Relaxed structures: P4/mbm Ta3B2(100) on P42/mnm SnO2(110)

2 cells of Ta3B2(100) on 2 of SnO2(110), with [010] along [001]; the film is strained by +3.9% and +2.4% in the plane and −1.1% along its normal. The learned potential PET-MAD placed the film on the substrate, for up to three pairs of terminations. DFT then relaxed up to 6 Å on each side of the interface, with the rest of the substrate held and the rest of the film rigid, and the same atoms of each slab alone.

The interface (16 B, 48 O, 24 Sn and 24 Ta atoms), relaxed in r2SCAN+rVV10:
112
Lattice="6.4097 0 0 0 6.7203 0 0 0 44.8" pbc="T T F"
O 3.204 0 6.77
O 6.409 0 6.77
O 1.602 2.111 7.944
O 4.807 2.111 7.944
O 1.602 4.6 7.941
O 4.806 4.6 7.941
Sn 1.602 6.716 7.936
Sn 4.807 6.716 7.936
Sn 3.204 3.356 8.206
Sn 6.409 3.356 8.206
O 0.001 6.716 9.383
O 3.206 6.716 9.383
O -0.001 3.359 10.199
O 3.204 3.359 10.199
Sn 0 6.718 11.43
Sn 3.205 6.718 11.43
O 1.603 1.313 11.477
O 4.807 1.313 11.477
Sn 1.602 3.358 11.519
Sn 4.807 3.358 11.519
O 1.602 5.403 11.478
O 4.807 5.403 11.478
O 0 3.36 12.776
O 3.205 3.36 12.776
O 0 0 13.524
O 3.205 0 13.524
Sn 1.602 0 14.83
Sn 4.807 0 14.83
O 1.602 2.054 14.83
O 4.807 2.054 14.83
Sn 0 3.36 14.83
Sn 3.205 3.36 14.83
O 1.602 4.666 14.83
O 4.807 4.666 14.83
O 0 0 16.136
O 3.205 0 16.136
O 0 3.36 16.884
O 3.205 3.36 16.884
Sn 0 0 18.19
Sn 3.205 0 18.19
O 1.602 1.306 18.19
O 4.807 1.306 18.19
Sn 1.602 3.36 18.19
Sn 4.807 3.36 18.19
O 1.602 5.414 18.19
O 4.807 5.414 18.19
O 0 3.36 19.496
O 3.205 3.36 19.496
O 0 0 20.244
O 3.205 0 20.244
O 4.803 2.041 21.482
Sn 3.233 3.361 21.502
Sn 6.378 3.36 21.503
O 4.804 4.68 21.483
Sn 1.606 0 21.555
Sn 4.805 0 21.604
O 1.603 2.079 21.661
O 1.603 4.642 21.662
O 0.036 -0.001 22.878
O 3.169 0 22.915
O 6.256 3.362 23.549
O 3.346 3.362 23.555
Sn 1.592 3.361 24.379
O 4.844 1.346 24.686
O 4.845 5.376 24.685
O 1.546 1.379 24.944
O 1.546 5.343 24.944
Sn 3.297 0.001 25.026
Sn 6.335 0.001 24.965
Sn 4.792 3.361 25.124
O 0.298 3.36 26.227
O 2.609 3.361 26.244
Ta 1.583 1.668 27.129
Ta 1.584 5.054 27.129
B 6.312 0.001 27.479
B 6.284 3.361 27.627
Ta 3.834 3.361 27.94
Ta 3.795 0.001 27.96
B 1.304 0.001 28.739
B 1.289 3.361 28.812
Ta 5.828 1.654 29.164
Ta 5.829 5.068 29.164
Ta 2.692 1.664 29.996
Ta 2.692 5.058 29.996
B 4.458 0.001 30.422
B 4.45 3.361 30.402
Ta 0.589 0.001 31.105
Ta 0.584 3.361 31.103
B 3.096 0.001 31.745
B 3.104 3.361 31.729
Ta 4.912 1.682 32.166
Ta 4.912 5.042 32.166
Ta 1.708 1.68 33.057
Ta 1.708 5.04 33.057
B 6.304 0 33.471
B 6.304 3.36 33.471
Ta 3.787 0 34.122
Ta 3.787 3.36 34.122
B 1.255 0.001 34.81
B 1.255 3.361 34.81
Ta 5.878 1.679 35.224
Ta 5.878 5.039 35.224
Ta 2.64 1.679 36.075
Ta 2.64 5.04 36.075
B 4.568 3.359 36.431
B 4.568 6.719 36.431
Ta 0.593 3.357 37.292
Ta 0.593 6.718 37.292
B 3.233 0 37.624
B 3.233 3.361 37.624
Ta 4.749 1.68 38.06
Ta 4.749 5.04 38.06

The strained slab of P4/mbm Ta3B2(100) alone (16 B and 24 Ta atoms), relaxed in r2SCAN+rVV10:
40
Lattice="6.4097 0 0 0 6.7203 0 0 0 24" pbc="T T F"
Ta 1.606 1.682 6.553
Ta 1.606 5.042 6.553
B 0.102 0.002 6.989
B 0.102 3.362 6.989
Ta 3.843 0.002 7.322
Ta 3.843 3.362 7.322
B 1.418 0.002 8.2
B 1.418 3.362 8.2
Ta 5.834 1.682 8.535
Ta 5.834 5.042 8.535
Ta 2.696 1.682 9.394
Ta 2.696 5.042 9.394
B 4.447 0.002 9.789
B 4.447 3.362 9.789
Ta 0.578 0.002 10.488
Ta 0.578 3.362 10.488
B 3.097 0.002 11.138
B 3.097 3.362 11.138
Ta 4.908 1.683 11.556
Ta 4.908 5.043 11.556
Ta 1.705 1.681 12.447
Ta 1.705 5.041 12.447
B 6.301 0 12.861
B 6.301 3.361 12.861
Ta 3.783 0.001 13.512
Ta 3.783 3.361 13.512
B 1.251 0.002 14.201
B 1.251 3.362 14.201
Ta 5.874 1.68 14.615
Ta 5.874 5.04 14.615
Ta 2.637 1.68 15.465
Ta 2.637 5.04 15.465
B 4.564 0 15.821
B 4.564 3.36 15.821
Ta 0.589 3.358 16.682
Ta 0.589 6.718 16.682
B 3.229 0.001 17.014
B 3.229 3.361 17.014
Ta 4.745 1.68 17.45
Ta 4.745 5.04 17.45

The interface (16 B, 48 O, 24 Sn and 24 Ta atoms), relaxed in r2SCAN+rVV10:
112
Lattice="6.4097 0 0 0 6.7203 0 0 0 44.8" pbc="T T F"
O 3.204 0 6.576
O 6.409 0 6.576
O 1.602 2.111 7.749
O 4.807 2.111 7.749
O 1.602 4.6 7.746
O 4.806 4.6 7.746
Sn 1.602 6.716 7.741
Sn 4.807 6.716 7.741
Sn 3.204 3.356 8.011
Sn 6.409 3.356 8.011
O 0.001 6.716 9.189
O 3.206 6.716 9.189
O -0.001 3.359 10.005
O 3.204 3.359 10.005
Sn 0 6.718 11.235
Sn 3.205 6.718 11.235
O 1.603 1.313 11.282
O 4.807 1.313 11.282
Sn 1.602 3.358 11.324
Sn 4.807 3.358 11.324
O 1.602 5.403 11.283
O 4.807 5.403 11.283
O 0 3.36 12.581
O 3.205 3.36 12.581
O 0 0 13.329
O 3.205 0 13.329
Sn 1.602 0 14.635
Sn 4.807 0 14.635
O 1.602 2.054 14.635
O 4.807 2.054 14.635
Sn 0 3.36 14.635
Sn 3.205 3.36 14.635
O 1.602 4.666 14.635
O 4.807 4.666 14.635
O 0 0 15.941
O 3.205 0 15.941
O 0 3.36 16.689
O 3.205 3.36 16.689
Sn 0 0 17.995
Sn 3.205 0 17.995
O 1.602 1.306 17.995
O 4.807 1.306 17.995
Sn 1.602 3.36 17.995
Sn 4.807 3.36 17.995
O 1.602 5.414 17.995
O 4.807 5.414 17.995
O 0 3.36 19.301
O 3.205 3.36 19.301
O 0 0 20.049
O 3.205 0 20.049
O 1.597 2.036 21.254
Sn 0.041 3.361 21.31
Sn 3.167 3.36 21.287
O 1.598 4.685 21.253
Sn 1.593 0 21.406
Sn 4.815 0 21.392
O 4.811 2.082 21.484
O 4.811 4.638 21.484
O 3.213 0 22.72
O 6.4 0.003 22.728
O 3.012 3.361 23.288
O 0.196 3.36 23.367
Sn 4.8 3.361 24.097
O 1.57 1.347 24.643
O 1.57 5.374 24.644
O 4.874 1.419 24.661
O 4.874 5.303 24.66
Sn 3.14 0.001 24.81
Sn 0.019 0.001 24.905
Sn 1.637 3.361 24.93
O 3.551 3.362 25.758
O 5.844 3.362 26.229
Ta 4.485 1.717 26.845
Ta 4.485 5.007 26.845
B 2.257 1.721 27.893
B 2.257 5.003 27.893
Ta 0.414 3.362 28.023
Ta 0.306 0.002 28.084
Ta 3.542 0.002 28.964
Ta 3.542 3.362 29.046
B 5.366 1.685 29.253
B 5.366 5.039 29.253
Ta 1.419 1.662 30.047
Ta 1.419 5.062 30.047
B 3.958 1.67 30.715
B 3.958 5.055 30.715
Ta 5.763 0.002 31.108
Ta 5.781 3.362 31.107
Ta 2.578 0.002 32.007
Ta 2.574 3.362 31.999
B 0.767 1.681 32.412
B 0.767 5.041 32.412
Ta 4.653 1.682 33.079
Ta 4.653 5.043 33.079
B 2.139 1.684 33.722
B 2.139 5.044 33.722
Ta 0.292 0.003 34.16
Ta 0.292 3.363 34.16
Ta 3.547 0.001 35.039
Ta 3.547 3.361 35.039
B 5.335 1.681 35.516
B 5.335 5.042 35.516
Ta 1.458 1.682 36.069
Ta 1.458 5.042 36.069
B 3.915 1.679 36.791
B 3.915 5.039 36.791
Ta 5.774 0.003 37.263
Ta 5.774 3.363 37.263
Ta 2.446 0.001 37.999
Ta 2.446 3.361 37.999
B 0.822 1.683 38.203
B 0.822 5.043 38.203

The strained slab of P4/mbm Ta3B2(100) alone (16 B and 24 Ta atoms), relaxed in r2SCAN+rVV10:
40
Lattice="6.4097 0 0 0 6.7203 0 0 0 25.6" pbc="T T F"
Ta 4.565 1.687 7.224
Ta 4.565 5.048 7.224
B 2.312 1.687 8.01
B 2.312 5.047 8.01
Ta 0.357 0.008 8.238
Ta 0.357 3.368 8.238
Ta 3.6 0.008 9.144
Ta 3.6 3.368 9.144
B 5.398 1.688 9.477
B 5.398 5.048 9.477
Ta 1.44 1.688 10.183
Ta 1.44 5.048 10.183
B 3.999 1.688 10.908
B 3.999 5.048 10.908
Ta 5.806 0.008 11.291
Ta 5.806 3.368 11.291
Ta 2.612 0.008 12.162
Ta 2.612 3.368 12.162
B 0.804 1.687 12.58
B 0.804 5.047 12.58
Ta 4.69 1.688 13.247
Ta 4.69 5.048 13.247
B 2.176 1.69 13.89
B 2.176 5.05 13.89
Ta 0.329 0.009 14.328
Ta 0.329 3.369 14.328
Ta 3.584 0.007 15.207
Ta 3.584 3.367 15.207
B 5.372 1.687 15.684
B 5.372 5.048 15.684
Ta 1.495 1.688 16.237
Ta 1.495 5.048 16.237
B 3.952 1.685 16.959
B 3.952 5.045 16.959
Ta 5.811 0.009 17.431
Ta 5.811 3.369 17.431
Ta 2.483 0.007 18.167
Ta 2.483 3.367 18.167
B 0.859 1.688 18.37
B 0.859 5.049 18.37

The interface (16 B, 48 O, 24 Sn and 24 Ta atoms), relaxed in r2SCAN+rVV10:
112
Lattice="6.4097 0 0 0 6.7203 0 0 0 44.8" pbc="T T F"
O 3.204 0 6.54
O 6.409 0 6.54
O 1.602 2.111 7.714
O 4.807 2.111 7.714
O 1.602 4.6 7.711
O 4.806 4.6 7.711
Sn 1.602 6.716 7.706
Sn 4.807 6.716 7.706
Sn 3.204 3.356 7.976
Sn 6.409 3.356 7.976
O 0.001 6.716 9.153
O 3.206 6.716 9.153
O -0.001 3.359 9.969
O 3.204 3.359 9.969
O 1.603 1.313 11.247
O 4.807 1.313 11.247
O 1.602 5.403 11.248
O 4.807 5.403 11.248
Sn 0 6.718 11.2
Sn 3.205 6.718 11.2
Sn 1.602 3.358 11.289
Sn 4.807 3.358 11.289
O 0 3.36 12.546
O 3.205 3.36 12.546
O 0 0 13.294
O 3.205 0 13.294
Sn 1.602 0 14.6
Sn 4.807 0 14.6
O 1.602 2.054 14.6
O 4.807 2.054 14.6
Sn 0 3.36 14.6
Sn 3.205 3.36 14.6
O 1.602 4.666 14.6
O 4.807 4.666 14.6
O 0 0 15.906
O 3.205 0 15.906
O 0 3.36 16.654
O 3.205 3.36 16.654
Sn 0 0 17.96
Sn 3.205 0 17.96
O 1.602 1.306 17.96
O 4.807 1.306 17.96
Sn 1.602 3.36 17.96
Sn 4.807 3.36 17.96
O 1.602 5.414 17.96
O 4.807 5.414 17.96
O 0 3.36 19.266
O 3.205 3.36 19.266
O 0 0 20.014
O 3.205 0 20.014
Sn 6.405 3.36 21.246
O 4.817 2.044 21.288
Sn 3.232 3.36 21.255
O 4.818 4.676 21.293
Sn 1.605 0 21.357
Sn 4.801 0 21.358
O 1.612 2.063 21.391
O 1.611 4.657 21.396
O 3.198 0.004 22.742
O 6.403 0.002 22.721
O 3.339 3.351 23.279
O 6.362 3.352 23.273
Sn 1.646 3.357 24.314
Sn 4.882 3.356 24.638
O 1.592 1.408 24.792
O 4.78 1.36 24.831
O 1.592 5.308 24.775
O 4.78 5.354 24.807
Sn 6.372 6.715 24.807
Sn 3.181 6.715 24.878
O 3.167 3.365 25.817
O 0.2 3.36 25.912
B 2.768 3.352 27.132
B 2.703 6.71 27.123
Ta 0.86 1.636 27.21
Ta 0.857 5.068 27.212
Ta 4.162 1.61 28.189
Ta 4.162 5.091 28.191
B 5.999 6.711 28.51
B 5.916 3.35 28.586
Ta 2.014 3.351 29.171
Ta 2.024 6.713 29.259
B 4.543 3.351 29.87
B 4.564 6.711 29.88
Ta 6.367 1.67 30.318
Ta 6.367 5.032 30.318
Ta 3.174 1.673 31.177
Ta 3.173 5.03 31.177
B 1.355 3.351 31.591
B 1.345 6.711 31.613
Ta 5.241 3.35 32.263
Ta 5.241 6.71 32.263
B 2.717 3.355 32.931
B 2.717 6.715 32.931
Ta 0.903 1.671 33.337
Ta 0.903 5.031 33.337
Ta 4.108 1.671 34.23
Ta 4.108 5.031 34.23
B 5.913 3.35 34.612
B 5.913 6.71 34.612
Ta 2.059 3.35 35.325
Ta 2.059 6.71 35.325
B 4.523 3.349 36.025
B 4.523 6.709 36.025
Ta 6.316 1.669 36.364
Ta 6.316 5.029 36.364
Ta 3.161 1.67 37.252
Ta 3.161 5.03 37.252
B 1.209 3.349 37.477
B 1.209 6.709 37.477
Ta 5.387 3.35 38.276
Ta 5.387 6.711 38.276

The strained slab of P4/mbm Ta3B2(100) alone (16 B and 24 Ta atoms), relaxed in r2SCAN+rVV10:
40
Lattice="6.4097 0 0 0 6.7203 0 0 0 25.6" pbc="T T F"
B 2.765 3.351 7.197
B 2.765 6.711 7.197
Ta 1.158 1.671 7.426
Ta 1.158 5.031 7.426
Ta 4.196 1.671 8.17
Ta 4.196 5.031 8.17
B 6.055 3.35 8.613
B 6.055 6.711 8.613
Ta 2.099 3.351 9.365
Ta 2.099 6.711 9.365
B 4.632 3.351 9.904
B 4.632 6.711 9.904
Ta 6.405 1.67 10.388
Ta 6.405 5.03 10.388
Ta 3.265 1.671 11.271
Ta 3.265 5.031 11.271
B 1.413 3.351 11.707
B 1.413 6.711 11.707
Ta 5.312 3.349 12.353
Ta 5.312 6.71 12.353
B 2.787 3.354 13.021
B 2.787 6.714 13.021
Ta 0.974 1.67 13.427
Ta 0.974 5.031 13.427
Ta 4.179 1.671 14.32
Ta 4.179 5.031 14.32
B 5.984 3.349 14.703
B 5.984 6.71 14.703
Ta 2.129 3.349 15.415
Ta 2.129 6.709 15.415
B 4.594 3.349 16.116
B 4.594 6.709 16.116
Ta 6.386 1.668 16.455
Ta 6.386 5.028 16.455
Ta 3.231 1.669 17.342
Ta 3.231 5.029 17.342
B 1.28 3.349 17.567
B 1.28 6.709 17.567
Ta 5.457 3.35 18.366
Ta 5.457 6.71 18.366
